Relaxed structures from a DFT study of these cases:
- HfCl4 adsorbed on a full inhibitor layer of CF3COOH (bound by CF3COOH → C2OF3* + O* + ½ H2; 3.4 per nm²) on bare W(110)
- the reaction HfCl4 → HfCl3* + Cl* at a full inhibitor layer of CF3COOH (bound by CF3COOH → C2OF3* + O* + ½ H2; 3.4 per nm²) on bare W(110)
- HfCl4 adsorbed on a full inhibitor layer of CF3COOH (bound by CF3COOH → C2OF3* + O* + ½ H2; 3.4 per nm²), less one molecule per cell, on bare W(110)
- the reaction HfCl4 → HfCl3* + Cl* at a full inhibitor layer of CF3COOH (bound by CF3COOH → C2OF3* + O* + ½ H2; 3.4 per nm²), less one molecule per cell, on bare W(110)

They can include metastable forms and reference structures, such as a clean host or a free molecule. Learned potentials proposed many of the starting structures, and made any amorphous part.

A slab (C10Cl4F15HfO10W84), relaxed in r2SCAN+rVV10 with the first 42 atoms held:
124
Lattice="12.9382 0 0 -5.9863 11.47 0 0 0 25" pbc="T T F"
W 3.862 0.273 6
W 11.586 0.819 6
W 6.373 1.365 6
W 1.159 1.912 6
W 8.883 2.458 6
W 3.669 3.004 6
W -1.545 3.55 6
W 6.179 4.096 6
W 0.965 4.643 6
W 8.69 5.189 6
W 3.476 5.735 6
W -1.738 6.281 6
W 5.986 6.827 6
W 0.772 7.374 6
W 8.497 7.92 6
W 3.283 8.466 6
W -1.931 9.012 6
W 5.793 9.558 6
W 0.579 10.104 6
W -4.635 10.651 6
W 3.09 11.197 6
W 0 0 8.235
W 7.724 0.546 8.235
W 2.51 1.092 8.235
W 10.235 1.639 8.235
W 5.021 2.185 8.235
W -0.193 2.731 8.235
W 7.531 3.277 8.235
W 2.317 3.823 8.235
W 10.042 4.37 8.235
W 4.828 4.916 8.235
W -0.386 5.462 8.235
W 7.338 6.008 8.235
W 2.124 6.554 8.235
W -3.09 7.101 8.235
W 4.635 7.647 8.235
W -0.579 8.193 8.235
W 7.145 8.739 8.235
W 1.931 9.285 8.235
W -3.283 9.832 8.235
W 4.441 10.378 8.235
W -0.772 10.924 8.235
W 11.576 0.816 10.445
W -1.764 6.284 10.418
W 8.519 7.939 10.44
W -1.909 9.015 10.448
W 3.868 0.285 10.473
W 6.369 1.376 10.517
W 1.166 1.907 10.506
W 8.88 2.456 10.505
W 3.683 3.014 10.459
W -1.544 3.54 10.468
W 6.152 4.115 10.477
W 0.964 4.633 10.471
W 8.673 5.186 10.498
W 3.467 5.739 10.468
W 5.986 6.849 10.458
W 0.779 7.369 10.464
W 3.301 8.471 10.49
W 5.804 9.577 10.519
W 0.587 10.114 10.497
W -4.626 10.636 10.509
W 3.069 11.209 10.493
W 2.571 1.017 12.629
W 4.851 4.891 12.648
W -0.407 5.499 12.587
W 2.142 6.426 12.637
W -3.061 7.11 12.576
W -0.615 8.143 12.65
W 12.822 0.135 12.73
W 10.284 1.753 12.699
W 5.085 2.106 12.735
W -0.197 2.699 12.667
W 7.511 3.287 12.706
W 2.4 3.777 12.71
W 10.077 4.369 12.721
W 7.357 6.141 12.677
W 4.586 7.69 12.698
W 7.167 8.671 12.704
W 1.904 9.229 12.696
W -3.235 9.865 12.678
W 4.374 10.464 12.711
W -0.72 10.857 12.684
W 7.82 0.569 12.811
O 9.016 5.764 13.789
O 6.055 0.741 13.917
O 2.894 7.818 13.859
O 2.746 10.582 13.923
O 6.558 4.753 14.06
C 0.956 5.08 14.149
O 0.247 9.39 14.059
C -4.533 11.169 14.122
C 8.972 2.927 14.245
O 1.022 3.617 14.204
C 5.715 3.612 14.206
C 5.659 9.095 14.16
O -4.583 9.713 14.17
O 5.723 10.536 14.234
O 9.052 1.512 14.317
Cl -1.97 7.656 14.862
C 1.456 0.256 15.533
F 10.541 4.235 15.497
F 5.14 7.26 15.537
F 2.289 1.321 15.598
C 9.372 3.52 15.605
C 1.134 5.559 15.563
F 1.018 6.962 15.597
C 5.569 8.55 15.567
C 5.474 3.365 15.686
F 4.311 2.72 15.848
F 0.24 0.721 15.89
F 8.462 4.372 16.079
F 2.329 5.292 16.085
F 6.436 2.603 16.228
F 6.769 8.54 16.172
Hf -0.068 9.115 16.172
F 4.742 9.246 16.339
F 5.414 4.508 16.375
F 0.208 5.089 16.385
F -4.169 10.836 16.448
F 9.584 2.579 16.515
Cl -1.228 11.061 16.492
Cl 1.987 9.75 16.942
Cl -0.876 7.84 17.944

A slab (C10Cl4F15HfO10W84), relaxed in r2SCAN+rVV10 with the first 42 atoms held:
124
Lattice="12.9382 0 0 -5.9863 11.47 0 0 0 25" pbc="T T F"
W 3.862 0.273 6
W 11.586 0.819 6
W 6.373 1.365 6
W 1.159 1.912 6
W 8.883 2.458 6
W 3.669 3.004 6
W -1.545 3.55 6
W 6.179 4.096 6
W 0.965 4.643 6
W 8.69 5.189 6
W 3.476 5.735 6
W -1.738 6.281 6
W 5.986 6.827 6
W 0.772 7.374 6
W 8.497 7.92 6
W 3.283 8.466 6
W -1.931 9.012 6
W 5.793 9.558 6
W 0.579 10.104 6
W -4.635 10.651 6
W 3.09 11.197 6
W 0 0 8.235
W 7.724 0.546 8.235
W 2.51 1.092 8.235
W 10.235 1.639 8.235
W 5.021 2.185 8.235
W -0.193 2.731 8.235
W 7.531 3.277 8.235
W 2.317 3.823 8.235
W 10.042 4.37 8.235
W 4.828 4.916 8.235
W -0.386 5.462 8.235
W 7.338 6.008 8.235
W 2.124 6.554 8.235
W -3.09 7.101 8.235
W 4.635 7.647 8.235
W -0.579 8.193 8.235
W 7.145 8.739 8.235
W 1.931 9.285 8.235
W -3.283 9.832 8.235
W 4.441 10.378 8.235
W -0.772 10.924 8.235
W 11.577 0.815 10.441
W 3.7 2.987 10.422
W 8.517 7.936 10.437
W -1.914 9.013 10.439
W 3.865 0.275 10.465
W 6.368 1.38 10.523
W 1.162 1.892 10.495
W 8.884 2.46 10.489
W -1.533 3.558 10.492
W 6.15 4.118 10.475
W 0.965 4.617 10.472
W 8.672 5.192 10.496
W 3.467 5.735 10.472
W -1.739 6.276 10.47
W 5.978 6.851 10.456
W 0.776 7.354 10.472
W 3.3 8.473 10.488
W 5.797 9.578 10.533
W 0.592 10.127 10.489
W -4.632 10.632 10.516
W 3.072 11.207 10.478
W 2.559 1.051 12.644
W 2.416 3.745 12.614
W 4.843 4.876 12.639
W 2.076 6.463 12.639
W -3.049 7.118 12.609
W -0.586 8.186 12.597
W 12.815 0.12 12.734
W 10.291 1.753 12.696
W -0.237 2.709 12.661
W 7.494 3.291 12.705
W 9.991 4.348 12.691
W -0.373 5.506 12.747
W 7.349 6.15 12.675
W 4.59 7.695 12.694
W 7.16 8.666 12.719
W 1.917 9.225 12.694
W -3.235 9.857 12.684
W 4.347 10.484 12.725
W -0.738 10.886 12.67
W 7.856 0.602 12.769
W 5.089 2.092 12.752
O 8.986 5.794 13.801
O 2.899 7.816 13.849
O 0.245 9.514 13.915
O 6.156 0.648 14.033
O 6.562 4.755 14.057
O 2.594 10.583 14.075
C -4.532 11.157 14.126
C 8.968 2.952 14.24
C 5.721 3.614 14.21
O 0.024 4.105 14.211
C 1.345 4.692 14.181
C 5.637 9.124 14.163
O -4.577 9.706 14.178
O 5.701 10.565 14.242
O 9.066 1.538 14.315
Cl -1.413 7.026 14.601
F 10.547 4.356 15.345
C 1.483 0.253 15.536
F 2.382 1.258 15.604
C 9.436 3.569 15.567
C 1.695 4.984 15.624
F 5.186 7.285 15.552
C 5.442 8.617 15.572
C 5.499 3.362 15.689
F 2.831 5.689 15.726
Hf 0.982 10.6 15.708
F 0.292 0.793 15.872
F 4.387 2.64 15.852
F 8.527 4.367 16.123
F 6.509 2.661 16.232
F 4.436 9.226 16.2
F 1.867 3.836 16.297
F 0.719 5.653 16.256
F 6.546 8.796 16.311
F 9.811 2.659 16.448
F 5.378 4.5 16.373
F -4.206 10.817 16.456
Cl -1.211 10.799 16.471
Cl 1.425 8.517 16.593
Cl 8.182 0.353 17.24

A slab (C10Cl4F15HfO10W84), relaxed in r2SCAN+rVV10 with the first 42 atoms held:
124
Lattice="12.9382 0 0 -5.9863 11.47 0 0 0 25" pbc="T T F"
W 3.862 0.273 6
W 11.586 0.819 6
W 6.373 1.365 6
W 1.159 1.912 6
W 8.883 2.458 6
W 3.669 3.004 6
W -1.545 3.55 6
W 6.179 4.096 6
W 0.965 4.643 6
W 8.69 5.189 6
W 3.476 5.735 6
W -1.738 6.281 6
W 5.986 6.827 6
W 0.772 7.374 6
W 8.497 7.92 6
W 3.283 8.466 6
W -1.931 9.012 6
W 5.793 9.558 6
W 0.579 10.104 6
W -4.635 10.651 6
W 3.09 11.197 6
W 0 0 8.235
W 7.724 0.546 8.235
W 2.51 1.092 8.235
W 10.235 1.639 8.235
W 5.021 2.185 8.235
W -0.193 2.731 8.235
W 7.531 3.277 8.235
W 2.317 3.823 8.235
W 10.042 4.37 8.235
W 4.828 4.916 8.235
W -0.386 5.462 8.235
W 7.338 6.008 8.235
W 2.124 6.554 8.235
W -3.09 7.101 8.235
W 4.635 7.647 8.235
W -0.579 8.193 8.235
W 7.145 8.739 8.235
W 1.931 9.285 8.235
W -3.283 9.832 8.235
W 4.441 10.378 8.235
W -0.772 10.924 8.235
W 11.581 0.813 10.442
W -1.763 6.289 10.419
W 8.514 7.929 10.446
W 3.87 0.287 10.477
W 6.375 1.385 10.511
W 1.168 1.908 10.504
W 8.897 2.454 10.478
W 3.681 3.014 10.456
W -1.538 3.542 10.463
W 6.155 4.117 10.495
W 0.966 4.634 10.47
W 8.676 5.186 10.495
W 3.464 5.731 10.472
W 5.981 6.842 10.471
W 0.779 7.374 10.466
W 3.297 8.471 10.488
W -1.912 9.018 10.453
W 5.805 9.575 10.521
W 0.582 10.121 10.5
W -4.628 10.635 10.51
W 3.07 11.208 10.488
W 2.567 1.017 12.626
W -0.403 5.504 12.584
W 2.135 6.433 12.635
W -3.079 7.101 12.583
W 12.823 0.133 12.725
W 10.289 1.759 12.682
W 5.043 2.168 12.726
W -0.187 2.701 12.661
W 7.558 3.277 12.685
W 2.398 3.781 12.712
W 10.089 4.372 12.711
W 4.833 4.875 12.68
W 7.329 6.13 12.723
W 4.572 7.713 12.688
W -0.623 8.149 12.651
W 7.157 8.65 12.712
W 1.895 9.247 12.691
W -3.24 9.866 12.681
W 4.37 10.474 12.71
W -0.734 10.89 12.686
W 7.807 0.587 12.795
O 9.003 5.732 13.802
O 6.046 0.794 13.894
O 2.88 7.83 13.851
O 2.731 10.606 13.915
O 0.238 9.404 14.051
C -4.533 11.178 14.118
C 9.048 2.965 14.231
O 1.016 3.612 14.211
C 6.095 3.688 14.216
C 0.953 5.071 14.15
O 6.195 5.119 14.212
C 5.649 9.109 14.16
O -4.592 9.722 14.172
O 5.724 10.549 14.232
O 9.033 1.548 14.292
Cl -1.989 7.671 14.859
C 1.474 0.283 15.52
F 10.587 4.282 15.497
F 2.344 1.324 15.57
C 5.767 3.216 15.635
C 9.445 3.53 15.601
C 1.143 5.556 15.561
F 1.016 6.961 15.589
F 5.049 7.312 15.557
C 5.544 8.574 15.571
F 4.58 2.561 15.664
F 0.274 0.793 15.868
F 6.688 2.359 16.096
F 8.512 4.342 16.104
F 2.345 5.303 16.072
F 6.752 8.505 16.159
Hf -0.062 9.099 16.167
F 4.77 9.323 16.348
F 0.23 5.084 16.394
F -4.178 10.866 16.448
F 9.694 2.573 16.484
F 5.674 4.232 16.489
Cl -1.232 11.036 16.491
Cl 1.991 9.742 16.934
Cl -0.867 7.824 17.941

A slab (C10F15O10W84), relaxed in r2SCAN+rVV10 with the first 42 atoms held:
119
Lattice="12.9382 0 0 -5.9863 11.47 0 0 0 25" pbc="T T F"
W 3.862 0.273 6
W 11.586 0.819 6
W 6.373 1.365 6
W 1.159 1.912 6
W 8.883 2.458 6
W 3.669 3.004 6
W -1.545 3.55 6
W 6.179 4.096 6
W 0.965 4.643 6
W 8.69 5.189 6
W 3.476 5.735 6
W -1.738 6.281 6
W 5.986 6.827 6
W 0.772 7.374 6
W 8.497 7.92 6
W 3.283 8.466 6
W -1.931 9.012 6
W 5.793 9.558 6
W 0.579 10.104 6
W -4.635 10.651 6
W 3.09 11.197 6
W 0 0 8.235
W 7.724 0.546 8.235
W 2.51 1.092 8.235
W 10.235 1.639 8.235
W 5.021 2.185 8.235
W -0.193 2.731 8.235
W 7.531 3.277 8.235
W 2.317 3.823 8.235
W 10.042 4.37 8.235
W 4.828 4.916 8.235
W -0.386 5.462 8.235
W 7.338 6.008 8.235
W 2.124 6.554 8.235
W -3.09 7.101 8.235
W 4.635 7.647 8.235
W -0.579 8.193 8.235
W 7.145 8.739 8.235
W 1.931 9.285 8.235
W -3.283 9.832 8.235
W 4.441 10.378 8.235
W -0.772 10.924 8.235
W 11.583 0.813 10.449
W -1.76 6.279 10.415
W 8.513 7.928 10.442
W -1.913 9.018 10.432
W 3.867 0.284 10.475
W 6.376 1.388 10.508
W 1.165 1.904 10.509
W 8.897 2.458 10.479
W 3.682 3.012 10.458
W -1.536 3.545 10.476
W 6.152 4.119 10.495
W 0.968 4.633 10.468
W 8.67 5.18 10.498
W 3.463 5.733 10.476
W 5.98 6.84 10.477
W 0.772 7.369 10.464
W 3.297 8.477 10.494
W 5.806 9.576 10.528
W 0.59 10.129 10.494
W -4.631 10.633 10.507
W 3.073 11.212 10.489
W 2.565 1.01 12.621
W -0.409 5.514 12.621
W 2.12 6.438 12.636
W -3.065 7.116 12.557
W -0.622 8.128 12.595
W 10.287 1.771 12.697
W 5.036 2.174 12.727
W -0.192 2.688 12.666
W 7.551 3.276 12.688
W 2.391 3.788 12.701
W 10.078 4.384 12.712
W 4.837 4.876 12.688
W 7.346 6.132 12.725
W 4.58 7.699 12.689
W 7.149 8.649 12.729
W 1.891 9.226 12.707
W -3.237 9.818 12.669
W 4.366 10.488 12.71
W -0.746 10.889 12.679
W 12.841 0.133 12.759
W 7.808 0.605 12.784
O 9.049 5.806 13.827
O 2.891 7.83 13.841
O 0.185 9.456 13.848
O 6.042 0.778 13.892
O 2.713 10.615 13.911
C -4.488 11.108 14.124
C 9.038 2.985 14.237
O 1 3.605 14.187
C 6.077 3.635 14.22
C 0.96 5.06 14.17
O 6.225 5.063 14.203
C 5.62 9.134 14.171
O -4.568 9.663 14.194
O 5.714 10.568 14.246
O 9.025 1.564 14.299
F 2.282 1.432 15.373
C 1.823 0.154 15.501
F 10.574 4.287 15.521
F 5.12 7.294 15.538
C 5.764 3.167 15.643
C 9.422 3.554 15.61
C 1.199 5.517 15.591
C 5.354 8.629 15.571
F 4.615 2.447 15.669
F 1.022 6.841 15.707
F 2.448 5.23 16.018
F 6.722 2.365 16.125
F 8.489 4.379 16.093
F 4.302 9.219 16.139
F -3.208 10.913 16.106
F 0.765 0.193 16.312
F 0.35 4.912 16.433
F 6.413 8.828 16.368
F 9.644 2.597 16.502
F 5.608 4.19 16.478

A slab (C10F15O10W84), relaxed in r2SCAN+rVV10 with the first 42 atoms held:
119
Lattice="12.9382 0 0 -5.9863 11.47 0 0 0 25" pbc="T T F"
W 3.862 0.273 6
W 11.586 0.819 6
W 6.373 1.365 6
W 1.159 1.912 6
W 8.883 2.458 6
W 3.669 3.004 6
W -1.545 3.55 6
W 6.179 4.096 6
W 0.965 4.643 6
W 8.69 5.189 6
W 3.476 5.735 6
W -1.738 6.281 6
W 5.986 6.827 6
W 0.772 7.374 6
W 8.497 7.92 6
W 3.283 8.466 6
W -1.931 9.012 6
W 5.793 9.558 6
W 0.579 10.104 6
W -4.635 10.651 6
W 3.09 11.197 6
W 0 0 8.235
W 7.724 0.546 8.235
W 2.51 1.092 8.235
W 10.235 1.639 8.235
W 5.021 2.185 8.235
W -0.193 2.731 8.235
W 7.531 3.277 8.235
W 2.317 3.823 8.235
W 10.042 4.37 8.235
W 4.828 4.916 8.235
W -0.386 5.462 8.235
W 7.338 6.008 8.235
W 2.124 6.554 8.235
W -3.09 7.101 8.235
W 4.635 7.647 8.235
W -0.579 8.193 8.235
W 7.145 8.739 8.235
W 1.931 9.285 8.235
W -3.283 9.832 8.235
W 4.441 10.378 8.235
W -0.772 10.924 8.235
W -1.76 6.278 10.415
W 8.513 7.928 10.442
W -1.913 9.019 10.432
W 3.867 0.283 10.475
W 11.583 0.812 10.45
W 6.375 1.388 10.508
W 1.165 1.904 10.508
W 8.897 2.458 10.482
W 3.682 3.013 10.456
W -1.536 3.545 10.477
W 6.152 4.119 10.495
W 0.969 4.631 10.468
W 8.669 5.18 10.5
W 3.462 5.733 10.476
W 5.979 6.84 10.478
W 0.772 7.369 10.465
W 3.296 8.477 10.494
W 5.805 9.577 10.528
W 0.592 10.131 10.494
W -4.632 10.632 10.506
W 3.072 11.212 10.492
W 2.568 1.01 12.616
W -0.409 5.515 12.623
W 2.12 6.437 12.637
W -3.062 7.118 12.556
W -0.62 8.129 12.595
W 10.288 1.771 12.7
W 5.032 2.171 12.729
W -0.192 2.687 12.666
W 7.548 3.275 12.69
W 2.39 3.784 12.702
W 10.079 4.384 12.716
W 4.838 4.875 12.687
W 7.349 6.131 12.725
W 4.582 7.698 12.689
W 7.149 8.651 12.728
W 1.894 9.225 12.708
W -3.237 9.817 12.67
W 4.37 10.487 12.712
W -0.744 10.887 12.679
W 12.845 0.133 12.763
W 7.809 0.605 12.79
O 9.05 5.809 13.826
O 2.891 7.83 13.842
O 0.187 9.457 13.848
O 6.041 0.777 13.893
O 2.714 10.614 13.913
C -4.48 11.121 14.13
C 9.033 2.982 14.24
O 1.002 3.606 14.186
C 6.062 3.628 14.219
C 0.961 5.064 14.17
O 6.232 5.053 14.199
C 5.625 9.137 14.171
O -4.568 9.672 14.191
O 9.03 1.561 14.304
O 5.714 10.571 14.254
F 2.187 1.446 15.448
C 1.826 0.14 15.518
F 10.568 4.281 15.529
F 5.104 7.285 15.513
C 5.74 3.163 15.641
C 9.412 3.554 15.613
C 1.202 5.518 15.593
C 5.35 8.62 15.565
F 4.599 2.429 15.656
F 1.029 6.842 15.711
F 2.448 5.223 16.018
F 6.702 2.376 16.137
F 8.479 4.386 16.085
F 4.3 9.211 16.136
F -3.141 10.938 16.072
F 0.784 0.054 16.348
F 0.348 4.916 16.432
F 6.406 8.797 16.369
F 9.621 2.6 16.511
F 5.562 4.188 16.469

A slab (C10F15O10W84), relaxed in r2SCAN+rVV10 with the first 42 atoms held:
119
Lattice="12.9382 0 0 -5.9863 11.47 0 0 0 25" pbc="T T F"
W 3.862 0.273 6
W 11.586 0.819 6
W 6.373 1.365 6
W 1.159 1.912 6
W 8.883 2.458 6
W 3.669 3.004 6
W -1.545 3.55 6
W 6.179 4.096 6
W 0.965 4.643 6
W 8.69 5.189 6
W 3.476 5.735 6
W -1.738 6.281 6
W 5.986 6.827 6
W 0.772 7.374 6
W 8.497 7.92 6
W 3.283 8.466 6
W -1.931 9.012 6
W 5.793 9.558 6
W 0.579 10.104 6
W -4.635 10.651 6
W 3.09 11.197 6
W 0 0 8.235
W 7.724 0.546 8.235
W 2.51 1.092 8.235
W 10.235 1.639 8.235
W 5.021 2.185 8.235
W -0.193 2.731 8.235
W 7.531 3.277 8.235
W 2.317 3.823 8.235
W 10.042 4.37 8.235
W 4.828 4.916 8.235
W -0.386 5.462 8.235
W 7.338 6.008 8.235
W 2.124 6.554 8.235
W -3.09 7.101 8.235
W 4.635 7.647 8.235
W -0.579 8.193 8.235
W 7.145 8.739 8.235
W 1.931 9.285 8.235
W -3.283 9.832 8.235
W 4.441 10.378 8.235
W -0.772 10.924 8.235
W 3.692 2.991 10.421
W -1.738 6.278 10.445
W 8.519 7.927 10.447
W -1.912 9.019 10.432
W 3.868 0.277 10.471
W 11.588 0.811 10.451
W 6.38 1.383 10.508
W 1.163 1.899 10.5
W 8.898 2.455 10.473
W -1.534 3.55 10.484
W 6.153 4.118 10.495
W 0.958 4.634 10.472
W 8.667 5.182 10.502
W 3.461 5.73 10.474
W 5.977 6.84 10.476
W 0.774 7.371 10.467
W 3.296 8.478 10.495
W 5.807 9.579 10.53
W 0.593 10.133 10.498
W -4.632 10.632 10.51
W 3.074 11.21 10.491
W 2.553 1.052 12.62
W 2.427 3.756 12.635
W 2.057 6.469 12.634
W -3.054 7.126 12.568
W -0.621 8.136 12.6
W 10.291 1.782 12.699
W 5.026 2.166 12.73
W -0.225 2.712 12.672
W 7.539 3.267 12.689
W 10.019 4.386 12.686
W 4.829 4.879 12.676
W -0.374 5.5 12.685
W 7.342 6.139 12.726
W 4.572 7.701 12.686
W 7.149 8.655 12.727
W 1.884 9.234 12.723
W -3.234 9.831 12.676
W 4.371 10.487 12.711
W -0.745 10.888 12.681
W 12.847 0.133 12.763
W 7.821 0.609 12.793
O 9.046 5.823 13.832
O 2.886 7.832 13.844
O 6.039 0.783 13.893
O 0.188 9.477 13.858
O 2.72 10.619 13.921
C -4.475 11.148 14.138
C 9.02 2.992 14.242
C 6.061 3.629 14.215
O 0.023 4.204 14.201
C 1.362 4.774 14.164
O 6.214 5.056 14.19
C 5.627 9.145 14.168
O -4.572 9.694 14.18
O 9.043 1.57 14.304
O 5.713 10.579 14.255
C 1.806 0.137 15.545
F 2.104 1.455 15.542
F 5.142 7.283 15.502
C 5.731 3.167 15.637
C 9.38 3.569 15.617
F 10.537 4.288 15.553
C 1.699 5.173 15.584
C 5.363 8.621 15.56
F 4.576 2.452 15.651
F 2.972 5.591 15.68
F 0.907 6.165 16.037
F 6.679 2.362 16.132
F 8.439 4.405 16.068
F 4.303 9.19 16.135
F -3.131 10.955 16.074
F 1.547 4.135 16.417
F 6.416 8.812 16.363
F -5.22 11.429 16.365
F 9.566 2.617 16.523
F 5.57 4.192 16.467

A slab (C10Cl4F15HfO10W84), relaxed in r2SCAN+rVV10 with the first 42 atoms held:
124
Lattice="12.9382 0 0 -5.9863 11.47 0 0 0 25" pbc="T T F"
W 3.862 0.273 6
W 11.586 0.819 6
W 6.373 1.365 6
W 1.159 1.912 6
W 8.883 2.458 6
W 3.669 3.004 6
W -1.545 3.55 6
W 6.179 4.096 6
W 0.965 4.643 6
W 8.69 5.189 6
W 3.476 5.735 6
W -1.738 6.281 6
W 5.986 6.827 6
W 0.772 7.374 6
W 8.497 7.92 6
W 3.283 8.466 6
W -1.931 9.012 6
W 5.793 9.558 6
W 0.579 10.104 6
W -4.635 10.651 6
W 3.09 11.197 6
W 0 0 8.235
W 7.724 0.546 8.235
W 2.51 1.092 8.235
W 10.235 1.639 8.235
W 5.021 2.185 8.235
W -0.193 2.731 8.235
W 7.531 3.277 8.235
W 2.317 3.823 8.235
W 10.042 4.37 8.235
W 4.828 4.916 8.235
W -0.386 5.462 8.235
W 7.338 6.008 8.235
W 2.124 6.554 8.235
W -3.09 7.101 8.235
W 4.635 7.647 8.235
W -0.579 8.193 8.235
W 7.145 8.739 8.235
W 1.931 9.285 8.235
W -3.283 9.832 8.235
W 4.441 10.378 8.235
W -0.772 10.924 8.235
W 11.577 0.815 10.441
W 3.699 2.986 10.422
W 8.517 7.936 10.436
W -1.913 9.014 10.44
W 3.866 0.275 10.465
W 6.369 1.38 10.522
W 1.161 1.891 10.495
W 8.884 2.46 10.49
W -1.533 3.559 10.494
W 6.15 4.118 10.475
W 0.964 4.617 10.472
W 8.672 5.193 10.496
W 3.466 5.734 10.472
W -1.739 6.276 10.471
W 5.977 6.851 10.455
W 0.776 7.354 10.472
W 3.3 8.474 10.488
W 5.798 9.578 10.533
W 0.593 10.127 10.489
W -4.633 10.632 10.515
W 3.072 11.207 10.478
W 2.561 1.049 12.644
W 2.416 3.743 12.614
W 4.844 4.875 12.638
W 2.076 6.46 12.639
W -3.049 7.119 12.609
W -0.584 8.187 12.598
W 12.813 0.121 12.737
W 10.291 1.753 12.697
W -0.237 2.709 12.662
W 7.495 3.29 12.704
W 9.992 4.346 12.694
W -0.373 5.507 12.749
W 7.352 6.151 12.674
W 4.591 7.693 12.694
W 7.16 8.667 12.716
W 1.916 9.225 12.694
W -3.233 9.856 12.685
W 4.346 10.484 12.726
W -0.737 10.887 12.67
W 7.855 0.602 12.769
W 5.089 2.093 12.751
O 8.985 5.797 13.801
O 2.9 7.813 13.847
O 0.243 9.516 13.917
O 6.156 0.646 14.036
O 6.56 4.756 14.053
O 2.598 10.583 14.072
C -4.53 11.163 14.126
C 8.967 2.95 14.24
C 5.725 3.611 14.21
O 0.022 4.11 14.211
C 1.346 4.691 14.181
C 5.638 9.124 14.162
O -4.578 9.709 14.173
O 5.7 10.565 14.244
O 9.066 1.536 14.316
Cl -1.414 7.027 14.601
F 10.542 4.362 15.336
C 1.487 0.248 15.54
F 5.195 7.275 15.538
F 2.389 1.249 15.617
C 9.434 3.568 15.564
C 1.695 4.98 15.626
C 5.444 8.609 15.567
C 5.506 3.364 15.691
F 2.837 5.675 15.73
Hf 0.984 10.605 15.711
F 0.298 0.789 15.88
F 4.382 2.663 15.862
F 8.524 4.363 16.122
F 6.508 2.644 16.227
F 4.433 9.208 16.197
F 1.855 3.829 16.298
F 0.723 5.656 16.255
F 6.546 8.789 16.309
F 9.818 2.662 16.445
F 5.41 4.505 16.375
F -4.203 10.803 16.452
Cl -1.201 10.812 16.491
Cl 1.424 8.516 16.587
Cl 8.204 0.346 17.237

A slab (C10Cl4F15HfO10W84), relaxed in r2SCAN+rVV10 with the first 42 atoms held:
124
Lattice="12.9382 0 0 -5.9863 11.47 0 0 0 25" pbc="T T F"
W 3.862 0.273 6
W 11.586 0.819 6
W 6.373 1.365 6
W 1.159 1.912 6
W 8.883 2.458 6
W 3.669 3.004 6
W -1.545 3.55 6
W 6.179 4.096 6
W 0.965 4.643 6
W 8.69 5.189 6
W 3.476 5.735 6
W -1.738 6.281 6
W 5.986 6.827 6
W 0.772 7.374 6
W 8.497 7.92 6
W 3.283 8.466 6
W -1.931 9.012 6
W 5.793 9.558 6
W 0.579 10.104 6
W -4.635 10.651 6
W 3.09 11.197 6
W 0 0 8.235
W 7.724 0.546 8.235
W 2.51 1.092 8.235
W 10.235 1.639 8.235
W 5.021 2.185 8.235
W -0.193 2.731 8.235
W 7.531 3.277 8.235
W 2.317 3.823 8.235
W 10.042 4.37 8.235
W 4.828 4.916 8.235
W -0.386 5.462 8.235
W 7.338 6.008 8.235
W 2.124 6.554 8.235
W -3.09 7.101 8.235
W 4.635 7.647 8.235
W -0.579 8.193 8.235
W 7.145 8.739 8.235
W 1.931 9.285 8.235
W -3.283 9.832 8.235
W 4.441 10.378 8.235
W -0.772 10.924 8.235
W 11.599 0.794 10.405
W 3.695 2.993 10.416
W 3.454 5.747 10.445
W -1.918 9.017 10.432
W 3.862 0.28 10.467
W 6.372 1.386 10.524
W 1.167 1.891 10.488
W 8.875 2.466 10.479
W -1.525 3.564 10.482
W 6.177 4.114 10.503
W 0.962 4.625 10.469
W 8.677 5.188 10.506
W -1.744 6.277 10.475
W 5.979 6.841 10.464
W 0.77 7.367 10.479
W 8.504 7.922 10.457
W 3.297 8.481 10.501
W 5.794 9.563 10.547
W 0.59 10.133 10.494
W -4.628 10.628 10.515
W 3.072 11.202 10.462
W 2.551 1.053 12.648
W 10.334 1.72 12.591
W -0.199 2.711 12.647
W 2.416 3.755 12.624
W 4.787 4.913 12.609
W 2.065 6.487 12.633
W -3.048 7.129 12.606
W -0.597 8.204 12.604
W 12.811 0.099 12.719
W 5.053 2.138 12.732
W 9.976 4.346 12.69
W -0.384 5.508 12.748
W 4.603 7.679 12.715
W 7.152 8.645 12.728
W 1.898 9.255 12.717
W -3.245 9.856 12.688
W -0.773 10.901 12.663
W 7.832 0.617 12.762
W 7.516 3.274 12.784
W 7.343 6.069 12.764
W 4.314 10.51 12.751
O 9.046 5.788 13.817
O 2.895 7.839 13.848
O 0.215 9.55 13.928
O 6.083 0.688 13.975
O 2.557 10.634 14.122
C -4.547 11.173 14.125
C 9.378 2.637 14.211
C 5.74 3.957 14.22
O 0.048 4.097 14.189
C 1.349 4.733 14.178
C 5.627 9.103 14.174
O -4.592 9.718 14.174
O 5.698 10.548 14.232
O 8.11 2.041 14.335
O 7.004 4.606 14.287
Cl -1.4 7.024 14.605
F 10.671 4.248 15.327
C 1.458 0.264 15.536
C 9.865 3.163 15.549
F 2.339 1.286 15.603
F 4.214 2.852 15.612
C 5.368 3.539 15.628
C 1.659 5.041 15.629
F 5.166 7.3 15.603
C 5.438 8.625 15.593
F 2.785 5.752 15.75
Hf 0.978 10.672 15.718
F 0.259 0.784 15.873
F 10.619 2.267 16.191
F 6.284 2.764 16.218
F 0.664 5.721 16.224
F 4.441 9.262 16.211
F 1.804 3.902 16.321
F 6.547 8.81 16.325
F 8.891 3.556 16.355
F 5.206 4.617 16.403
F -4.211 10.832 16.453
Cl -1.208 10.925 16.491
Cl 1.416 8.613 16.652
Cl 8.22 0.504 17.153
